Relaxed surfaces of GaFeMn2 (P4/mmm)

Miller indices refer to the conventional cell with roughly a = 3.8 Å, c = 3.7 Å. A slab's termination, or an adsorbate's site, needn't be the most stable one. Unless it was free, the lattice is the bulk crystal's, which may come from another functional.

A (111) slab (10 Fe, 10 Ga and 20 Mn atoms), relaxed in r2SCAN with the first 8 atoms held:
40
Lattice="5.2434 0 0 -0.4201 9.3557 0 0 0 23.0242" pbc="T T F"
Mn 3.042 0.265 11.489
Ga 0.42 0.354 11.549
Fe 4.248 2.583 11.475
Mn 1.626 2.667 11.532
Mn 0.21 4.943 11.489
Ga 2.832 5.032 11.549
Fe 1.416 7.261 11.475
Mn 4.038 7.345 11.532
Mn 2.715 3.233 7.053
Ga 0.088 3.345 7.112
Mn -0.117 7.911 7.053
Ga 2.5 8.022 7.112
Fe 1.504 0.879 7.229
Mn 4.155 0.931 7.181
Mn 1.323 5.609 7.181
Fe 3.916 5.557 7.229
Mn 0.228 1.759 9.302
Fe 1.444 4.051 9.313
Mn 2.64 6.437 9.302
Fe 3.856 8.729 9.313
Ga 2.849 1.824 9.378
Mn 4.064 4.119 9.367
Ga 0.017 6.502 9.378
Mn 1.232 8.797 9.367
Fe 1.827 1.11 13.659
Mn 4.431 1.196 13.696
Ga 0.397 3.542 13.691
Mn 3.02 3.474 13.695
Fe 4.239 5.788 13.659
Mn 1.6 5.874 13.696
Mn 0.188 8.152 13.695
Ga 2.809 8.22 13.691
Fe 1.812 4.35 15.758
Fe 4.223 9.028 15.758
Mn 0.627 2 15.874
Mn 4.466 4.402 15.899
Mn 3.039 6.678 15.874
Mn 1.634 9.08 15.899
Ga 3.233 2.071 15.994
Ga 0.401 6.748 15.994

A (101) slab (8 Fe, 8 Ga and 16 Mn atoms), relaxed in r2SCAN:
32
Lattice="5.2434 0 0 0 7.7596 0 0 0 24.7331" pbc="T T F"
Mn 4.259 4.953 7.232
Fe 1.638 4.925 7.33
Mn 0.366 2.86 8.318
Mn 0.302 6.973 8.3
Ga 2.993 2.993 8.374
Ga 2.942 6.98 8.355
Fe 4.294 1.018 9.715
Mn 1.71 1.085 9.718
Fe 4.322 4.86 9.789
Mn 1.692 4.955 9.791
Ga 0.448 3.018 11.046
Mn 3.055 6.828 11.049
Ga 0.431 6.951 11.004
Mn 3.064 2.925 11.081
Mn 4.494 4.952 12.344
Fe 1.833 0.961 12.352
Mn 4.451 1.072 12.392
Fe 1.869 4.841 12.384
Mn 0.648 2.948 13.687
Ga 3.271 3.072 13.732
Mn 0.639 6.805 13.655
Ga 3.255 6.898 13.69
Fe 4.624 0.98 14.947
Mn 2.011 1.075 14.945
Fe 4.652 4.898 15.021
Mn 1.992 4.964 15.018
Ga 0.76 3.1 16.381
Mn 3.4 3.093 16.436
Mn 3.336 6.74 16.418
Ga 0.709 6.873 16.362
Fe 2.064 1.045 17.406
Mn 4.687 1.073 17.504

A (001) slab (6 Fe, 6 Ga and 12 Mn atoms), relaxed in r2SCAN with the first 8 atoms held:
24
Lattice="3.8533 0 0 0 7.7596 0 0 0 23.1701" pbc="T T F"
Mn 0 1.977 10.696
Mn 1.927 3.84 10.696
Mn 0 5.856 10.696
Mn 1.927 7.72 10.696
Ga 0 0.068 12.474
Fe 1.927 1.875 12.474
Ga 0 3.948 12.474
Fe 1.927 5.755 12.474
Mn 1.927 3.845 7.128
Mn 1.927 7.725 7.128
Mn 0 2.009 7.152
Mn 0 5.889 7.152
Ga 0 0.068 8.917
Fe 1.927 1.872 8.927
Ga 0 3.947 8.917
Fe 1.927 5.752 8.927
Mn 0 1.965 14.252
Mn 1.927 3.844 14.262
Mn 0 5.845 14.252
Mn 1.927 7.724 14.262
Fe 1.927 1.845 16.012
Fe 1.927 5.725 16.012
Ga 0 0.032 16.066
Ga 0 3.912 16.066
